Relaxed surfaces of Cs2HfF6 (P-3m1)

Miller indices refer to the conventional cell with roughly a = 6.3 Å, c = 5.0 Å. A slab's termination, or an adsorbate's site, needn't be the most stable one. Unless it was free, the lattice is the bulk crystal's, which may come from another functional.

A (0001) slab (6 Cs, 18 F and 3 Hf atoms), relaxed in r2SCAN:
27
Lattice="6.3811 0 0 -3.1906 5.5262 0 0 0 29.36" pbc="T T F"
Cs 3.191 1.842 8.335
F 0 1.645 8.588
F -1.766 4.704 8.588
F 1.766 4.704 8.588
Hf 0 0 9.714
F 1.464 0.845 10.811
F 4.917 0.845 10.811
F 3.191 3.836 10.811
Cs 0 3.684 11.177
Cs 3.191 1.842 13.191
F 0 1.672 13.572
F -1.742 4.69 13.572
F 1.742 4.69 13.572
Hf 0 0 14.68
F 1.448 0.836 15.788
F 4.933 0.836 15.788
F 3.191 3.854 15.788
Cs 0 3.684 16.169
Cs 3.191 1.842 18.183
F 0 1.69 18.549
F -1.727 4.681 18.549
F 1.727 4.681 18.549
Hf 0 0 19.646
F 1.424 0.822 20.772
F 4.957 0.822 20.772
F 3.191 3.882 20.772
Cs 0 3.684 21.025

A (01-12) slab (10 Cs, 30 F and 5 Hf atoms), relaxed in r2SCAN:
45
Lattice="6.3811 0 0 0 12.1228 0 0 0 28.1674" pbc="T T F"
F 1.511 2.387 8.315
F 4.87 2.387 8.315
Cs 3.191 11.995 9.022
F 0 0.172 9.236
Hf 0 2.145 9.57
F 0 4.119 9.974
Cs 3.191 4.263 10.175
F 1.759 9.4 10.45
F 4.622 9.4 10.45
F 1.427 1.783 10.972
F 4.954 1.783 10.972
Cs 0 6.912 11.306
F 3.191 7.137 11.397
Hf 3.191 9.121 11.802
F 3.191 11.1 12.122
Cs 0 11.439 12.355
F 1.452 4.416 12.736
F 4.929 4.416 12.736
F 1.745 8.773 13.159
F 4.636 8.773 13.159
Cs 3.191 1.799 13.469
F 0 2.11 13.775
Hf 0 4.092 14.084
F 0 6.075 14.392
Cs 3.191 6.386 14.698
F 1.745 11.534 15.008
F 4.636 11.534 15.008
F 1.452 3.769 15.431
F 4.929 3.769 15.431
Cs 0 8.869 15.813
F 3.191 9.208 16.046
Hf 3.191 11.187 16.365
F 3.191 1.048 16.77
Cs 0 1.272 16.862
F 1.427 6.402 17.195
F 4.954 6.402 17.195
F 1.759 10.908 17.717
F 4.622 10.908 17.717
Cs 3.191 3.922 17.992
F 0 4.066 18.194
Hf 0 6.04 18.597
F 0 8.013 18.932
Cs 3.191 8.313 19.146
F 1.511 5.798 19.853
F 4.87 5.798 19.853

A (01-11) slab (6 Cs, 18 F and 3 Hf atoms), relaxed in r2SCAN:
27
Lattice="6.3811 0 0 -3.1906 7.4394 0 0 0 26.544" pbc="T T F"
F 1.512 3.21 8.281
F 4.869 3.21 8.281
F 0 5.352 9.35
Hf 0 3.359 9.544
Cs 3.191 5.619 9.5
Cs 3.191 1.078 9.746
F 0 1.335 9.762
F -1.416 3.412 10.997
F 1.416 3.412 10.997
F -1.451 6.544 11.89
F 1.451 6.544 11.89
F 3.191 1.209 12.948
Cs 0 1.62 13.134
Hf 0 6.669 13.272
Cs 3.191 4.278 13.41
F 0 4.689 13.596
F -1.451 6.793 14.654
F 1.451 6.793 14.654
F 1.774 2.486 15.547
F 4.607 2.486 15.547
F 3.191 4.563 16.782
Cs 0 4.82 16.798
Cs 0 0.279 17.044
Hf 3.191 2.539 17
F 3.191 0.546 17.194
F 1.679 2.688 18.263
F 4.703 2.688 18.263

A (10-10) slab (6 Cs, 18 F and 3 Hf atoms), relaxed in r2SCAN:
27
Lattice="4.9806 0 0 0 6.3811 0 0 0 31.1166" pbc="T T F"
Cs 3.431 0 8.378
F 3.868 3.191 8.363
F 1.088 1.665 9.208
F 1.088 4.716 9.208
Hf 0.04 3.191 9.981
F 3.889 1.763 10.855
F 3.889 4.618 10.855
F 1.135 3.191 11.671
Cs 1.489 0 11.914
Cs 3.48 3.191 13.687
F 3.88 0 13.88
F 1.11 1.447 14.725
F 1.11 4.934 14.725
Hf 0 0 15.558
F 3.871 1.447 16.392
F 3.871 4.934 16.392
F 1.1 0 17.237
Cs 1.5 3.191 17.43
Cs 3.491 0 19.202
F 3.846 3.191 19.446
F 1.092 1.763 20.261
F 1.092 4.618 20.261
Hf 4.941 3.191 21.136
F 3.893 1.665 21.908
F 3.893 4.716 21.908
Cs 1.55 0 22.738
F 1.113 3.191 22.754
